Relaxed crystal structures

K2PtCl3F (Amm2), relaxed in r2SCAN:
{"group": "Amm2", "cell": {"a": 3.927, "b": 8.885, "c": 10.221}, "sites": [["K", "4d", 0, 0.2175, 0], ["Pt", "2b", 0.5, 0, 0.2482], ["Cl", "2b", 0.5, 0, 0.4699], ["Cl", "4e", 0.5, 0.2401, 0.7464], ["F", "2b", 0.5, 0, 0.048]]}

KPbI3F2 (I4mm), relaxed in r2SCAN:
{"group": "I4mm", "cell": {"a": 4.367, "c": 24.139}, "sites": [["F", "4b", 0, 0.5, 0], ["K", "2a", 0, 0, 0.0628], ["Pb", "2a", 0, 0, 0.4552], ["I", "2a", 0, 0, 0.636], ["I", "2a", 0, 0, 0.7552], ["I", "2a", 0, 0, 0.8779]]}

KPbIF4 (I4mm), relaxed in r2SCAN:
{"group": "I4mm", "cell": {"a": 4.032, "c": 17.755}, "sites": [["F", "4b", 0, 0.5, 0], ["K", "2a", 0, 0, 0.0972], ["Pb", "2a", 0, 0, 0.4336], ["F", "2a", 0, 0, 0.6351], ["I", "2a", 0, 0, 0.7543], ["F", "2a", 0, 0, 0.8735]]}

KPtSbTe4 (P2/m), no spin, relaxed in r2SCAN:
{"group": "P2/m", "cell": {"a": 6.945, "b": 4.182, "c": 8.457, "beta": 89.4}, "sites": [["Pt", "1a", 0, 0, 0], ["Sb", "1e", 0.5, 0.5, 0], ["K", "1h", 0.5, 0.5, 0.5], ["Te", "2n", 0.1255, 0.5, 0.1832], ["Te", "2m", 0.3086, 0, 0.7979]]}

KAgPdF4 (Pmmm), no spin, relaxed in r2SCAN:
{"group": "Pmmm", "cell": {"a": 5.712, "b": 6.174, "c": 3.284}, "sites": [["Pd", "1a", 0, 0, 0], ["Ag", "1d", 0.5, 0, 0.5], ["K", "1g", 0, 0.5, 0.5], ["F", "4y", 0.2431, 0.2263, 0]]}

K2PtI2F2 (Immm), relaxed in r2SCAN:
{"group": "Immm", "cell": {"a": 3.776, "b": 3.9, "c": 28.07}, "sites": [["Pt", "2a", 0, 0, 0], ["I", "4j", 0.5, 0, 0.0635], ["K", "4j", 0.5, 0, 0.2034], ["F", "4j", 0.5, 0, 0.2954]]}

KSnF5 (P4/mmm), relaxed in r2SCAN:
{"group": "P4/mmm", "cell": {"a": 5.598, "c": 4.062}, "sites": [["Sn", "1a", 0, 0, 0], ["F", "1b", 0, 0, 0.5], ["K", "1d", 0.5, 0.5, 0.5], ["F", "4j", 0.2453, 0.2453, 0]]}
